Relaxed crystal structures

Zn2Sn2SbP3 (C2), relaxed in r2SCAN+rVV10:
{"group": "C2", "cell": {"a": 12.957, "b": 5.784, "c": 5.799, "beta": 116.56}, "sites": [["Zn", "4c", 0.1353, 0, 0.8619], ["Sn", "4c", 0.1284, 0.5349, 0.3912], ["Sb", "2a", 0, 0.2332, 0], ["P", "2b", 0, 0.7947, 0.5], ["P", "4c", 0.25, 0.2703, 0.7678]]}
